Relaxed structures from a DFT study of atomic H adsorbed on bare Ir(111)

They can include metastable forms and reference structures, such as a clean host or a free molecule. Learned potentials proposed many of the starting structures, and made any amorphous part.

A slab (HIr64), relaxed in r2SCAN+rVV10 with the first 32 atoms held:
65
Lattice="10.8437 0 0 -5.4218 9.3909 0 0 0 24" pbc="T T F"
Ir 0 1.565 5
Ir 2.711 1.565 5
Ir 5.422 1.565 5
Ir 8.133 1.565 5
Ir -1.355 3.913 5
Ir 1.355 3.913 5
Ir 4.066 3.913 5
Ir 6.777 3.913 5
Ir -2.711 6.261 5
Ir 0 6.261 5
Ir 2.711 6.261 5
Ir 5.422 6.261 5
Ir -4.066 8.608 5
Ir -1.355 8.608 5
Ir 1.355 8.608 5
Ir 4.066 8.608 5
Ir 1.355 0.783 7.213
Ir 4.066 0.783 7.213
Ir 6.777 0.783 7.213
Ir 9.488 0.783 7.213
Ir 0 3.13 7.213
Ir 2.711 3.13 7.213
Ir 5.422 3.13 7.213
Ir 8.133 3.13 7.213
Ir -1.355 5.478 7.213
Ir 1.355 5.478 7.213
Ir 4.066 5.478 7.213
Ir 6.777 5.478 7.213
Ir -2.711 7.826 7.213
Ir 0 7.826 7.213
Ir 2.711 7.826 7.213
Ir 5.422 7.826 7.213
Ir -1.349 2.344 9.39
Ir 1.361 2.345 9.39
Ir 4.074 2.344 9.391
Ir 6.782 2.342 9.391
Ir -2.704 4.694 9.391
Ir 0.006 4.698 9.391
Ir 2.717 4.693 9.391
Ir 5.428 4.692 9.388
Ir -4.059 7.039 9.391
Ir -1.346 7.042 9.397
Ir 1.36 7.04 9.397
Ir 4.071 7.039 9.391
Ir -5.416 9.388 9.39
Ir -2.702 9.385 9.391
Ir 0.006 9.384 9.397
Ir 2.712 9.384 9.391
Ir 0.003 1.563 11.562
Ir 2.714 1.566 11.561
Ir 5.427 1.581 11.564
Ir 8.139 1.564 11.562
Ir -1.352 3.908 11.561
Ir 1.36 3.908 11.561
Ir 4.072 3.909 11.562
Ir 6.784 3.909 11.562
Ir -2.721 6.248 11.564
Ir 0.007 6.221 11.589
Ir 2.733 6.248 11.564
Ir 5.428 6.258 11.562
Ir -4.066 8.605 11.561
Ir -1.387 8.627 11.591
Ir 1.393 8.622 11.589
Ir 4.073 8.607 11.561
H -0.009 7.832 12.582

A slab (HIr64), relaxed in r2SCAN+rVV10 with the first 32 atoms held:
65
Lattice="10.8437 0 0 -5.4218 9.3909 0 0 0 24" pbc="T T F"
Ir 0 1.565 5
Ir 2.711 1.565 5
Ir 5.422 1.565 5
Ir 8.133 1.565 5
Ir -1.355 3.913 5
Ir 1.355 3.913 5
Ir 4.066 3.913 5
Ir 6.777 3.913 5
Ir -2.711 6.261 5
Ir 0 6.261 5
Ir 2.711 6.261 5
Ir 5.422 6.261 5
Ir -4.066 8.608 5
Ir -1.355 8.608 5
Ir 1.355 8.608 5
Ir 4.066 8.608 5
Ir 1.355 0.783 7.213
Ir 4.066 0.783 7.213
Ir 6.777 0.783 7.213
Ir 9.488 0.783 7.213
Ir 0 3.13 7.213
Ir 2.711 3.13 7.213
Ir 5.422 3.13 7.213
Ir 8.133 3.13 7.213
Ir -1.355 5.478 7.213
Ir 1.355 5.478 7.213
Ir 4.066 5.478 7.213
Ir 6.777 5.478 7.213
Ir -2.711 7.826 7.213
Ir 0 7.826 7.213
Ir 2.711 7.826 7.213
Ir 5.422 7.826 7.213
Ir -1.35 2.345 9.391
Ir 6.783 2.345 9.391
Ir 1.364 2.352 9.395
Ir 4.07 2.352 9.396
Ir -2.705 4.693 9.391
Ir 0.01 4.695 9.393
Ir 2.717 4.702 9.402
Ir 5.423 4.695 9.392
Ir -1.344 7.039 9.396
Ir 1.368 7.036 9.404
Ir 4.064 7.035 9.402
Ir 6.776 7.038 9.396
Ir -2.706 9.388 9.391
Ir 0.01 9.383 9.397
Ir 2.717 9.383 9.393
Ir 5.422 9.382 9.395
Ir 0.006 1.562 11.563
Ir 2.715 1.561 11.564
Ir 5.426 1.563 11.563
Ir 8.138 1.565 11.563
Ir -1.352 3.908 11.562
Ir 1.353 3.903 11.562
Ir 4.078 3.901 11.563
Ir 6.783 3.91 11.563
Ir -2.707 6.258 11.563
Ir -0.009 6.256 11.564
Ir 2.716 6.258 11.648
Ir 5.438 6.256 11.563
Ir -4.061 8.607 11.564
Ir -1.354 8.608 11.564
Ir 1.355 8.618 11.564
Ir 4.074 8.616 11.563
H 2.703 6.265 13.235

A slab (HIr64), relaxed in rev-vdW-DF2 with the first 32 atoms held:
65
Lattice="10.9141 0 0 -5.4571 9.4519 0 0 0 24.156" pbc="T T F"
Ir 0 1.575 5.033
Ir 2.729 1.575 5.033
Ir 5.457 1.575 5.033
Ir 8.186 1.575 5.033
Ir -1.364 3.938 5.033
Ir 1.364 3.938 5.033
Ir 4.092 3.938 5.033
Ir 6.821 3.938 5.033
Ir -2.729 6.302 5.033
Ir 0 6.302 5.033
Ir 2.729 6.302 5.033
Ir 5.457 6.302 5.033
Ir -4.092 8.664 5.033
Ir -1.364 8.664 5.033
Ir 1.364 8.664 5.033
Ir 4.092 8.664 5.033
Ir 1.364 0.788 7.26
Ir 4.092 0.788 7.26
Ir 6.821 0.788 7.26
Ir 9.55 0.788 7.26
Ir 0 3.15 7.26
Ir 2.729 3.15 7.26
Ir 5.457 3.15 7.26
Ir 8.186 3.15 7.26
Ir -1.364 5.514 7.26
Ir 1.364 5.514 7.26
Ir 4.092 5.514 7.26
Ir 6.821 5.514 7.26
Ir -2.729 7.877 7.26
Ir 0 7.877 7.26
Ir 2.729 7.877 7.26
Ir 5.457 7.877 7.26
Ir -1.357 2.367 9.455
Ir 1.368 2.366 9.456
Ir 4.098 2.36 9.452
Ir 6.827 2.361 9.452
Ir -2.72 4.725 9.454
Ir 0.006 4.733 9.464
Ir 2.73 4.725 9.453
Ir 5.462 4.723 9.452
Ir -4.081 7.085 9.457
Ir -1.352 7.082 9.465
Ir 1.361 7.081 9.464
Ir 4.092 7.084 9.456
Ir -5.452 9.449 9.452
Ir -2.719 9.444 9.457
Ir 0.006 9.444 9.454
Ir 2.729 9.443 9.455
Ir 0.004 1.571 11.64
Ir 2.732 1.573 11.639
Ir 5.462 1.576 11.638
Ir 8.191 1.572 11.639
Ir -1.368 3.929 11.639
Ir 1.377 3.927 11.639
Ir 4.098 3.935 11.639
Ir 6.824 3.934 11.638
Ir -2.738 6.296 11.64
Ir 2.745 6.298 11.639
Ir 5.461 6.299 11.639
Ir -4.092 8.664 11.64
Ir -1.365 8.675 11.64
Ir 1.372 8.672 11.639
Ir 4.098 8.664 11.64
Ir 0.005 6.299 11.718
H -0.014 6.311 13.32

A slab (HIr64), relaxed in vdW-DF2 with the first 32 atoms held:
65
Lattice="11.2731 0 0 -5.6365 9.7628 0 0 0 24.9504" pbc="T T F"
Ir 0 1.627 5.198
Ir 2.818 1.627 5.198
Ir 5.637 1.627 5.198
Ir 8.455 1.627 5.198
Ir -1.409 4.068 5.198
Ir 1.409 4.068 5.198
Ir 4.227 4.068 5.198
Ir 7.045 4.068 5.198
Ir -2.818 6.509 5.198
Ir 0 6.509 5.198
Ir 2.818 6.509 5.198
Ir 5.637 6.509 5.198
Ir -4.227 8.949 5.198
Ir -1.409 8.949 5.198
Ir 1.409 8.949 5.198
Ir 4.227 8.949 5.198
Ir 1.409 0.814 7.499
Ir 4.227 0.814 7.499
Ir 7.045 0.814 7.499
Ir 9.864 0.814 7.499
Ir 0 3.254 7.499
Ir 2.818 3.254 7.499
Ir 5.637 3.254 7.499
Ir 8.455 3.254 7.499
Ir -1.409 5.695 7.499
Ir 1.409 5.695 7.499
Ir 4.227 5.695 7.499
Ir 7.045 5.695 7.499
Ir -2.818 8.136 7.499
Ir 0 8.136 7.499
Ir 2.818 8.136 7.499
Ir 5.637 8.136 7.499
Ir -1.402 2.447 9.761
Ir 1.41 2.447 9.762
Ir 4.23 2.439 9.758
Ir 7.05 2.439 9.757
Ir -2.81 4.883 9.759
Ir 0.004 4.895 9.773
Ir 2.817 4.883 9.759
Ir 5.64 4.88 9.758
Ir -4.216 7.319 9.763
Ir -1.395 7.314 9.775
Ir 1.4 7.312 9.773
Ir 4.222 7.318 9.762
Ir -5.633 9.761 9.757
Ir -2.81 9.755 9.763
Ir 0.004 9.755 9.759
Ir 2.816 9.753 9.761
Ir 0.004 1.623 12.02
Ir 2.822 1.625 12.02
Ir 5.642 1.628 12.019
Ir 8.462 1.623 12.021
Ir -1.414 4.056 12.019
Ir 1.423 4.054 12.02
Ir 4.233 4.064 12.02
Ir 7.048 4.063 12.019
Ir -2.83 6.503 12.02
Ir 2.837 6.505 12.02
Ir 5.641 6.506 12.02
Ir -4.228 8.949 12.021
Ir 4.232 8.949 12.02
Ir -1.412 8.962 12.02
Ir 1.418 8.959 12.019
Ir 0.006 6.505 12.136
H -0.019 6.521 13.746

A slab (HIr64), relaxed in RPBE with the first 32 atoms held:
65
Lattice="10.9911 0 0 -5.4956 9.5186 0 0 0 24.3264" pbc="T T F"
Ir 0 1.586 5.068
Ir 2.748 1.586 5.068
Ir 5.496 1.586 5.068
Ir 8.244 1.586 5.068
Ir -1.373 3.966 5.068
Ir 1.373 3.966 5.068
Ir 4.121 3.966 5.068
Ir 6.869 3.966 5.068
Ir -2.748 6.346 5.068
Ir 0 6.346 5.068
Ir 2.748 6.346 5.068
Ir 5.496 6.346 5.068
Ir -4.121 8.725 5.068
Ir -1.373 8.725 5.068
Ir 1.373 8.725 5.068
Ir 4.121 8.725 5.068
Ir 1.373 0.794 7.311
Ir 4.121 0.794 7.311
Ir 6.869 0.794 7.311
Ir 9.617 0.794 7.311
Ir 0 3.173 7.311
Ir 2.748 3.173 7.311
Ir 5.496 3.173 7.311
Ir 8.244 3.173 7.311
Ir -1.373 5.553 7.311
Ir 1.373 5.553 7.311
Ir 4.121 5.553 7.311
Ir 6.869 5.553 7.311
Ir -2.748 7.932 7.311
Ir 0 7.932 7.311
Ir 2.748 7.932 7.311
Ir 5.496 7.932 7.311
Ir -1.366 2.384 9.519
Ir 1.377 2.384 9.52
Ir 4.127 2.377 9.516
Ir 6.875 2.377 9.515
Ir -2.739 4.759 9.517
Ir 0.005 4.767 9.528
Ir 2.749 4.759 9.517
Ir 5.501 4.757 9.516
Ir -4.11 7.135 9.521
Ir -1.361 7.132 9.529
Ir 1.37 7.13 9.528
Ir 4.12 7.134 9.52
Ir -5.491 9.516 9.515
Ir -2.738 9.511 9.521
Ir 0.006 9.511 9.517
Ir 2.748 9.509 9.519
Ir 0.003 1.583 11.718
Ir 2.751 1.584 11.717
Ir 5.5 1.587 11.716
Ir 8.248 1.583 11.717
Ir -1.378 3.956 11.717
Ir 1.386 3.954 11.718
Ir 4.126 3.963 11.717
Ir 6.871 3.962 11.716
Ir -2.758 6.341 11.718
Ir 2.764 6.342 11.718
Ir 5.499 6.344 11.717
Ir -4.122 8.725 11.718
Ir -1.376 8.737 11.718
Ir 1.381 8.734 11.717
Ir 4.126 8.725 11.718
Ir 0.005 6.343 11.807
H -0.015 6.356 13.405
